Relaxed surfaces of Co2B (I4/mcm)

Miller indices refer to the conventional cell with roughly a = 5.0 Å, c = 4.2 Å. A slab's termination, or an adsorbate's site, needn't be the most stable one. Unless it was free, the lattice is the bulk crystal's, which may come from another functional.

A (211) slab (8 B and 16 Co atoms, net moment 18.6 μB), relaxed in RPBE:
24
Lattice="4.1318 0 0 -0.76 6.5463 0 0 0 20.9511" pbc="T T F"
B 1.768 4.19 7.212
Co 0.492 0.781 7.354
Co -0.315 4.581 7.456
Co 2.718 2.352 7.55
B 0.686 2.829 7.684
Co 1.772 6.163 7.808
B 3.515 1.05 9.061
Co 1.612 4.156 9.229
Co 1.493 1.454 9.456
Co -0.359 5.791 9.485
Co 3.665 3.076 9.786
B 1.721 6.163 9.911
B 0.527 4.529 11.04
Co 3.475 1.07 11.165
Co 1.515 2.692 11.495
Co 2.607 4.902 11.466
Co 0.636 6.537 11.723
B 3.625 3.096 11.89
Co 0.476 4.529 13.143
B 2.322 1.318 13.267
Co 0.29 1.794 13.401
Co 2.563 6.111 13.495
Co 2.516 3.365 13.597
B 0.479 6.502 13.739

A (211) slab with N added as an adsorbate (16 B, 32 Co and 1 N atoms, net moment 36.8 μB), relaxed in RPBE with the first 24 atoms held:
49
Lattice="3.3718 6.5463 0 -4.8918 6.5463 0 0 0 20.9511" pbc="T T F"
B -2.363 4.19 5.962
B 1.768 4.19 5.962
Co -4.4 7.328 6.104
Co -0.268 7.328 6.104
Co -0.315 4.581 6.206
Co -1.075 11.127 6.206
Co -1.414 2.352 6.3
Co -2.174 8.898 6.3
B 0.686 2.829 6.434
B -0.074 9.375 6.434
Co -2.36 6.163 6.558
Co 1.772 6.163 6.558
B -0.617 1.05 7.811
B -1.377 7.596 7.811
Co -2.52 4.156 7.979
Co 1.612 4.156 7.979
Co -0.359 5.791 8.235
Co -3.399 8 8.206
Co 0.733 8 8.206
Co -1.119 12.337 8.235
Co -0.467 3.076 8.536
Co -1.227 9.623 8.536
B -2.411 6.163 8.661
B 1.721 6.163 8.661
B 0.517 4.529 9.782
B -0.227 11.087 9.769
Co -0.661 1.071 9.916
Co -1.4 7.613 9.922
Co -1.523 4.891 10.21
Co -3.376 9.245 10.231
Co 0.767 9.233 10.247
Co -2.292 11.442 10.204
Co -3.499 6.546 10.447
Co 0.642 6.534 10.521
B -1.264 9.636 10.626
B -0.492 3.111 10.659
Co 0.506 4.49 11.921
B -2.565 7.87 11.919
Co -0.267 11.061 11.855
B 1.587 7.855 12.049
Co 0.31 1.795 12.146
Co -0.461 8.369 12.147
Co 2.654 6.112 12.218
Co -1.638 6.112 12.291
Co -2.343 9.903 12.33
Co -1.611 3.334 12.367
B -3.626 6.514 12.469
B 0.616 6.544 12.694
N -0.206 5.563 13.317

A (211) slab with N added as an adsorbate (16 B, 32 Co and 1 N atoms, net moment 34.8 μB), relaxed in RPBE with the first 24 atoms held:
49
Lattice="3.3718 6.5463 0 -4.8918 6.5463 0 0 0 20.9511" pbc="T T F"
B -2.363 4.19 5.962
B 1.768 4.19 5.962
Co -4.4 7.328 6.104
Co -0.268 7.328 6.104
Co -0.315 4.581 6.206
Co -1.075 11.127 6.206
Co -1.414 2.352 6.3
Co -2.174 8.898 6.3
B 0.686 2.829 6.434
B -0.074 9.375 6.434
Co -2.36 6.163 6.558
Co 1.772 6.163 6.558
B -0.617 1.05 7.811
B -1.377 7.596 7.811
Co -2.52 4.156 7.979
Co 1.612 4.156 7.979
Co -0.359 5.791 8.235
Co -3.399 8 8.206
Co 0.733 8 8.206
Co -1.119 12.337 8.235
Co -0.467 3.076 8.536
Co -1.227 9.623 8.536
B -2.411 6.163 8.661
B 1.721 6.163 8.661
B 0.522 4.526 9.807
B -0.226 11.088 9.789
Co -0.649 1.077 9.917
Co -1.426 7.622 9.916
Co -1.509 4.901 10.227
Co -3.398 9.251 10.244
Co 0.76 9.251 10.225
Co -2.291 11.45 10.226
Co 0.628 6.548 10.435
Co -3.502 6.542 10.472
B -0.539 3.08 10.618
B -1.266 9.657 10.647
B 1.598 7.909 11.846
B -2.538 7.886 11.924
Co -0.253 11.081 11.887
Co 0.498 4.607 11.991
Co -0.436 8.378 12.135
Co -1.553 6.172 12.224
Co 2.593 6.153 12.212
Co 0.388 1.841 12.286
Co -1.551 3.321 12.412
Co -2.346 9.921 12.372
B -3.606 6.511 12.481
B 0.526 6.576 12.455
N 0.071 3.353 13.19

A (211) slab with O added as an adsorbate (16 B, 32 Co and 1 O atoms, net moment 37.2 μB), relaxed in RPBE with the first 24 atoms held:
49
Lattice="3.3718 6.5463 0 -4.8918 6.5463 0 0 0 20.9511" pbc="T T F"
B -2.363 4.19 5.962
B 1.768 4.19 5.962
Co -4.4 7.328 6.104
Co -0.268 7.328 6.104
Co -0.315 4.581 6.206
Co -1.075 11.127 6.206
Co -1.414 2.352 6.3
Co -2.174 8.898 6.3
B 0.686 2.829 6.434
B -0.074 9.375 6.434
Co -2.36 6.163 6.558
Co 1.772 6.163 6.558
B -0.617 1.05 7.811
B -1.377 7.596 7.811
Co -2.52 4.156 7.979
Co 1.612 4.156 7.979
Co -0.359 5.791 8.235
Co -3.399 8 8.206
Co 0.733 8 8.206
Co -1.119 12.337 8.235
Co -0.467 3.076 8.536
Co -1.227 9.623 8.536
B -2.411 6.163 8.661
B 1.721 6.163 8.661
B 0.521 4.529 9.791
B -0.229 11.082 9.774
Co -0.662 1.065 9.916
Co -1.398 7.612 9.917
Co -1.517 4.908 10.231
Co -3.375 9.24 10.235
Co 0.764 9.241 10.228
Co -2.29 11.443 10.199
Co -3.489 6.537 10.457
Co 0.639 6.529 10.539
B -0.499 3.094 10.644
B -1.263 9.642 10.618
Co 0.482 4.459 11.908
B -2.568 7.881 11.922
Co -0.273 11.062 11.868
B 1.588 7.844 12.022
Co -0.454 8.369 12.127
Co 0.312 1.788 12.151
Co 2.641 6.107 12.201
Co -1.633 3.309 12.34
Co -1.639 6.145 12.294
Co -2.348 9.907 12.329
B -3.628 6.509 12.478
B 0.593 6.54 12.686
O -0.096 5.685 13.496
